Relaxed surfaces of MnCl2 (R-3m)

Miller indices refer to the conventional cell with roughly a = 3.7 Å, c = 17.3 Å. A slab's termination, or an adsorbate's site, needn't be the most stable one. Unless it was free, the lattice is the bulk crystal's, which may come from another functional.

A (0001) slab (4 Cl and 2 Mn atoms), relaxed in r2SCAN+rVV10+U:
6
Lattice="3.6924 0 0 -1.8462 3.1977 0 0 0 22.8676" pbc="T T F"
Cl 0 0 7.131
Mn 0 2.132 8.525
Cl 1.846 1.066 9.916
Cl 0 2.132 12.952
Mn 1.846 1.066 14.343
Cl 0 0 15.737

A (1 0 -1 10) slab (28 Cl and 14 Mn atoms), relaxed in r2SCAN+rVV10+U:
42
Lattice="3.6924 0 0 0 24.2772 0 0 0 24.8808" pbc="T T F"
Cl 1.846 1.47 7.224
Cl 1.846 13.609 7.224
Mn 0 12.015 8.149
Mn 0 24.153 8.149
Cl 1.846 10.458 8.324
Cl 1.846 22.596 8.324
Cl 0 4.394 8.64
Cl 0 16.532 8.64
Mn 1.846 2.809 9.368
Mn 1.846 14.947 9.368
Cl 0 1.242 10.214
Cl 1.846 7.227 10.185
Cl 0 13.38 10.214
Cl 1.846 19.366 10.185
Mn 0 5.632 10.886
Mn 0 17.771 10.886
Cl 1.846 4.035 11.596
Cl 1.846 16.174 11.596
Cl 0 10.027 11.734
Cl 0 22.166 11.734
Mn 1.846 8.424 12.44
Mn 1.846 20.562 12.44
Cl 0 6.82 13.146
Cl 0 18.959 13.146
Cl 1.846 0.674 13.285
Cl 1.846 12.812 13.285
Mn 0 11.216 13.995
Mn 0 23.354 13.995
Cl 0 3.467 14.667
Cl 1.846 9.62 14.695
Cl 0 15.606 14.667
Cl 1.846 21.759 14.695
Mn 1.846 1.9 15.513
Mn 1.846 14.039 15.513
Cl 0 0.315 16.24
Cl 0 12.454 16.24
Cl 1.846 6.39 16.557
Cl 1.846 18.528 16.557
Mn 0 4.833 16.732
Mn 0 16.971 16.732
Cl 1.846 3.239 17.657
Cl 1.846 15.378 17.657
